Relaxed structures from a DFT study of the (10-11) twin boundary in WC-type TaN

They can include metastable forms and reference structures, such as a clean host or a free molecule. Learned potentials proposed many of the starting structures, and made any amorphous part.

One form of the boundary (TaN), relaxed in r2SCAN:
{"group": "Cmc2_1", "cell": {"a": 2.937, "b": 7.691, "c": 31.073}, "sites": [["N", "4a", 0, 0.0308, 0.8154], ["N", "4a", 0, 0.0932, 0.0691], ["N", "4a", 0, 0.1878, 0.6305], ["N", "4a", 0, 0.2506, 0.2534], ["N", "4a", 0, 0.3009, 0.8715], ["N", "4a", 0, 0.3528, 0.4461], ["N", "4a", 0, 0.3735, 0.0082], ["N", "4a", 0, 0.4687, 0.6919], ["Ta", "4a", 0, 0.0366, 0.7431], ["Ta", "4a", 0, 0.0871, 0.9969], ["Ta", "4a", 0, 0.1934, 0.5589], ["Ta", "4a", 0, 0.2447, 0.1817], ["Ta", "4a", 0, 0.3164, 0.8046], ["Ta", "4a", 0, 0.3691, 0.9357], ["Ta", "4a", 0, 0.3989, 0.3671], ["Ta", "4a", 0, 0.4743, 0.6202]]}

The boundary's supercell (128 N and 128 Ta atoms), relaxed in r2SCAN:
256
Lattice="5.873 7.6913 0 -5.873 7.6913 0 0 0 31.0727" pbc="T T T"
N -2.202 4.796 0.254
N 0.734 4.796 0.254
N -3.671 8.642 0.254
N -0.734 8.642 0.254
N 2.203 8.642 0.254
N 5.139 8.642 0.254
N -2.202 12.487 0.254
N 0.734 12.487 0.254
Ta -0.734 4.281 1.828
Ta 2.203 4.281 1.828
Ta -5.139 8.126 1.828
Ta -2.202 8.126 1.828
Ta 0.734 8.126 1.828
Ta 3.671 8.126 1.828
Ta -0.734 11.972 1.828
Ta 2.203 11.972 1.828
N 0.734 2.64 2.145
N -3.67 6.485 2.145
N -0.734 6.485 2.145
N 2.203 6.485 2.145
N -2.202 10.331 2.145
N 0.734 10.331 2.145
N 3.671 10.331 2.145
N -0.734 14.177 2.145
Ta -0.734 2.12 3.735
Ta -2.202 5.966 3.735
Ta 0.734 5.966 3.735
Ta 3.671 5.966 3.735
Ta -3.67 9.811 3.735
Ta -0.734 9.811 3.735
Ta 2.203 9.811 3.735
Ta 0.734 13.657 3.735
N -0.734 4.323 4.055
N 2.203 4.323 4.055
N -5.139 8.169 4.055
N -2.202 8.169 4.055
N 0.734 8.169 4.055
N 3.671 8.169 4.055
N -0.734 12.015 4.055
N 2.203 12.015 4.055
Ta -2.202 3.804 5.644
Ta 0.734 3.804 5.644
Ta -3.67 7.65 5.644
Ta -0.734 7.65 5.644
Ta 2.203 7.65 5.644
Ta 5.139 7.65 5.644
Ta -2.202 11.495 5.644
Ta 0.734 11.495 5.644
N -0.734 2.163 5.964
N -2.202 6.008 5.964
N 0.734 6.008 5.964
N 3.671 6.008 5.964
N -3.67 9.854 5.964
N -0.734 9.854 5.964
N 2.203 9.854 5.964
N 0.734 13.699 5.964
Ta 0.734 1.641 7.553
Ta -3.67 5.486 7.553
Ta -0.734 5.486 7.553
Ta 2.203 5.486 7.553
Ta -2.202 9.332 7.553
Ta 0.734 9.332 7.553
Ta 3.671 9.332 7.553
Ta -0.734 13.178 7.553
N -2.202 3.849 7.873
N 0.734 3.849 7.873
N -3.67 7.695 7.873
N -0.734 7.695 7.873
N 2.203 7.695 7.873
N 5.139 7.695 7.873
N -2.202 11.54 7.873
N 0.734 11.54 7.873
Ta -0.734 3.334 9.465
Ta 2.203 3.334 9.465
Ta -5.139 7.18 9.465
Ta -2.202 7.18 9.465
Ta 0.734 7.18 9.465
Ta 3.671 7.18 9.465
Ta -0.734 11.025 9.465
Ta 2.203 11.025 9.465
N 0.734 1.685 9.8
N -3.67 5.531 9.8
N -0.734 5.531 9.8
N 2.203 5.531 9.8
N -2.202 9.376 9.8
N 0.734 9.376 9.8
N 3.671 9.376 9.8
N -0.734 13.222 9.8
Ta -0.734 1.144 11.407
Ta -2.202 4.99 11.406
Ta 0.734 4.99 11.407
Ta 3.671 4.99 11.406
Ta -3.671 8.835 11.407
Ta -0.734 8.835 11.407
Ta 2.202 8.835 11.407
Ta 0.734 12.681 11.407
N -0.734 3.452 11.543
N 2.203 3.453 11.543
N -5.139 7.298 11.543
N -2.202 7.298 11.543
N 0.734 7.298 11.543
N 3.671 7.298 11.543
N -0.734 11.144 11.543
N 2.203 11.144 11.543
Ta -0.734 2.929 13.539
Ta 2.202 2.929 13.539
Ta -5.139 6.774 13.539
Ta -2.202 6.774 13.539
Ta 0.734 6.774 13.539
Ta 3.671 6.774 13.539
Ta -0.734 10.62 13.539
Ta 2.202 10.62 13.539
N -2.202 4.635 13.861
N 0.734 4.635 13.861
N -3.671 8.481 13.861
N -0.734 8.481 13.861
N 2.202 8.481 13.861
N 5.139 8.481 13.862
N -2.202 12.327 13.861
N 0.734 12.327 13.861
Ta 0.734 1.253 15.44
Ta -3.671 5.098 15.44
Ta -0.734 5.098 15.44
Ta 2.202 5.098 15.44
Ta -2.202 8.944 15.44
Ta 0.734 8.944 15.44
Ta 3.671 8.944 15.44
Ta -0.734 12.79 15.44
N -0.734 2.895 15.79
N 2.202 2.895 15.79
N -5.139 6.741 15.79
N -2.203 6.741 15.79
N 0.734 6.741 15.79
N 3.671 6.741 15.79
N -0.734 10.587 15.79
N 2.202 10.587 15.79
Ta -2.203 3.411 17.364
Ta 0.734 3.411 17.364
Ta -3.671 7.256 17.364
Ta -0.734 7.256 17.364
Ta 2.202 7.256 17.364
Ta 5.139 7.256 17.364
Ta -2.203 11.102 17.364
Ta 0.734 11.102 17.364
N 0.734 1.206 17.681
N -3.671 5.052 17.681
N -0.734 5.052 17.681
N 2.202 5.052 17.681
N -2.203 8.897 17.681
N 0.734 8.897 17.681
N 3.67 8.897 17.681
N -0.734 12.743 17.681
Ta -0.734 1.726 19.271
Ta -2.203 5.571 19.271
Ta 0.734 5.571 19.271
Ta 3.67 5.571 19.271
Ta -3.671 9.417 19.271
Ta -0.734 9.417 19.271
Ta 2.202 9.417 19.271
Ta 0.734 13.262 19.271
N -2.203 3.368 19.592
N 0.734 3.368 19.592
N -3.671 7.214 19.592
N -0.734 7.214 19.592
N 2.202 7.214 19.592
N 5.139 7.214 19.592
N -2.203 11.059 19.592
N 0.734 11.059 19.592
Ta -0.734 3.887 21.181
Ta 2.202 3.887 21.181
Ta -5.139 7.733 21.181
Ta -2.203 7.733 21.181
Ta 0.734 7.733 21.181
Ta 3.67 7.733 21.181
Ta -0.734 11.579 21.181
Ta 2.202 11.578 21.181
N -0.734 1.683 21.5
N -2.203 5.529 21.5
N 0.734 5.529 21.5
N 3.67 5.529 21.5
N -3.671 9.374 21.5
N -0.734 9.374 21.5
N 2.202 9.374 21.5
N 0.734 13.22 21.5
Ta 0.734 2.205 23.089
Ta -3.671 6.051 23.089
Ta -0.734 6.051 23.089
Ta 2.202 6.051 23.089
Ta -2.203 9.896 23.089
Ta 0.734 9.896 23.089
Ta 3.67 9.896 23.089
Ta -0.734 13.742 23.089
N -0.734 3.842 23.409
N 2.202 3.842 23.409
N -5.139 7.688 23.409
N -2.203 7.688 23.409
N 0.734 7.688 23.409
N 3.67 7.688 23.409
N -0.734 11.534 23.409
N 2.202 11.534 23.409
Ta -2.203 4.357 25.001
Ta 0.734 4.357 25.001
Ta -3.671 8.203 25.001
Ta -0.734 8.203 25.001
Ta 2.202 8.203 25.001
Ta 5.139 8.203 25.001
Ta -2.203 12.049 25.001
Ta 0.734 12.049 25.001
N 0.734 2.161 25.336
N -3.671 6.006 25.336
N -0.734 6.006 25.336
N 2.202 6.006 25.336
N -2.203 9.852 25.336
N 0.734 9.852 25.336
N 3.67 9.852 25.336
N -0.734 13.697 25.336
Ta -0.734 2.702 26.943
Ta -2.202 6.547 26.943
Ta 0.734 6.547 26.943
Ta 3.671 6.547 26.943
Ta -3.671 10.393 26.943
Ta -0.734 10.393 26.943
Ta 2.202 10.393 26.943
Ta 0.734 14.239 26.943
N -2.203 4.239 27.08
N 0.734 4.239 27.08
N -3.671 8.084 27.08
N -0.734 8.084 27.08
N 2.202 8.084 27.08
N 5.139 8.084 27.08
N -2.203 11.93 27.08
N 0.734 11.93 27.08
Ta -2.202 4.763 29.075
Ta 0.734 4.763 29.075
Ta -3.671 8.608 29.075
Ta -0.734 8.608 29.075
Ta 2.202 8.608 29.075
Ta 5.139 8.608 29.075
Ta -2.202 12.454 29.075
Ta 0.734 12.454 29.075
N -0.734 3.056 29.398
N 2.202 3.056 29.398
N -5.139 6.901 29.398
N -2.202 6.901 29.398
N 0.734 6.902 29.398
N 3.671 6.901 29.398
N -0.734 10.747 29.398
N 2.202 10.747 29.398
Ta 0.734 2.593 30.976
Ta -3.671 6.439 30.977
Ta -0.734 6.439 30.976
Ta 2.202 6.439 30.976
Ta -2.202 10.284 30.976
Ta 0.734 10.284 30.976
Ta 3.671 10.284 30.976
Ta -0.734 14.13 30.977

The cleaved cell (16 N and 16 Ta atoms, net moment 0.9 μB), relaxed in r2SCAN:
32
Lattice="2.9365 0 0 -1.4683 3.8457 0 0 0 44.0727" pbc="T T F"
Ta -0.737 2.939 7.499
N 2.2 0.765 7.811
Ta 0.731 1.247 9.348
N -0.737 2.897 9.645
Ta 0.731 3.41 11.266
N 0.731 1.208 11.577
Ta 2.2 1.729 13.17
N 0.731 3.371 13.486
Ta 0.731 0.047 15.079
N 2.2 1.688 15.393
Ta 0.731 2.211 16.986
N 0.731 0.003 17.302
Ta 2.2 0.518 18.898
N 0.731 2.167 19.229
Ta -0.737 2.709 20.838
N 2.2 0.399 20.976
Ta 2.2 0.927 22.973
N -0.737 3.066 23.295
Ta 0.731 2.603 24.874
N 2.2 0.961 25.223
Ta 0.731 0.445 26.798
N 0.731 2.65 27.114
Ta -0.737 2.13 28.705
N 0.731 0.488 29.024
Ta 0.731 3.814 30.614
N -0.737 2.172 30.931
Ta 0.731 1.649 32.521
N 2.2 0.014 32.836
Ta -0.737 3.342 34.438
N 0.731 1.695 34.752
Ta 2.2 1.1 36.314
N -0.737 3.512 36.574
